Relaxed point defects in Zr37N38 (R-3)

Each is one defect in a periodic cell, named by the atoms that it adds and removes. Nearby atoms may have rearranged, and its site needn't be the most stable one. Unless it was free, the lattice is the bulk crystal's, which may come from another functional.

O in place of one N atom (N37OZr37), relaxed in r2SCAN:
75
Lattice="7.0609 4.0766 5.2883 -7.0609 4.0766 5.2883 0 -8.1532 5.2883" pbc="T T T"
Zr 1.07 -1.52 2.625
Zr -1.819 -0.207 2.597
Zr 0.672 1.727 2.634
N 2.607 1.923 3.949
N 0.363 -3.216 3.958
N 0.009 -0.001 3.951
N -2.979 1.289 3.961
Zr -0.361 -4.997 5.294
Zr 2.219 -2.998 5.28
Zr -0.75 -1.711 5.271
Zr -3.718 -0.415 5.288
Zr 1.867 0.211 5.275
Zr -1.114 1.514 5.279
Zr 4.521 2.188 5.298
Zr -4.117 2.773 5.251
Zr 1.499 3.414 5.276
N 1.462 -4.746 6.592
N -1.489 -3.434 6.601
N 4.097 -2.792 6.626
N -4.467 -2.153 6.615
N 1.102 -1.501 6.611
N -1.858 -0.209 6.61
N 3.724 0.431 6.605
N -4.831 1.116 6.584
N 0.752 1.708 6.609
N -2.252 3.008 6.616
N 3.368 3.63 6.592
N 0.373 4.942 6.616
N -1.157 -6.595 6.659
N 6.299 2.296 6.672
O -5.106 4.314 6.682
Zr 3.29 -4.527 7.892
Zr 0.354 -3.229 7.928
Zr -2.617 -1.928 7.932
Zr 2.968 -1.309 7.928
Zr -5.565 -0.585 7.89
Zr -0.001 0.002 7.933
Zr -2.975 1.3 7.947
Zr 2.618 1.913 7.938
Zr -0.351 3.223 7.921
Zr 2.268 5.114 7.892
Zr -2.281 -5.109 7.968
Zr 5.561 0.587 7.963
Zr -3.261 4.532 7.989
N -0.373 -4.939 9.24
N 5.124 -4.309 9.198
N -6.293 -2.294 9.208
N -4.098 2.805 9.233
N 1.171 6.6 9.206
N -3.378 -3.628 9.289
N 2.238 -3.007 9.262
N -0.746 -1.707 9.255
N 4.826 -1.102 9.275
N -3.724 -0.436 9.256
N 1.856 0.203 9.259
N -1.105 1.504 9.261
N 4.463 2.143 9.251
N 1.488 3.439 9.256
N -1.461 4.729 9.273
Zr -4.498 -2.123 10.519
Zr -1.486 -3.434 10.577
Zr 4.162 -2.823 10.57
Zr 1.116 -1.512 10.587
Zr -1.87 -0.217 10.595
Zr 3.706 0.418 10.587
Zr 0.747 1.721 10.585
Zr -2.221 2.999 10.585
Zr 0.36 5.007 10.563
N -2.607 -1.94 11.903
N 2.971 -1.293 11.899
N 0.002 0 11.905
N -0.369 3.217 11.903
Zr -0.72 -1.676 13.28
Zr 1.814 0.221 13.28
Zr -1.09 1.46 13.283
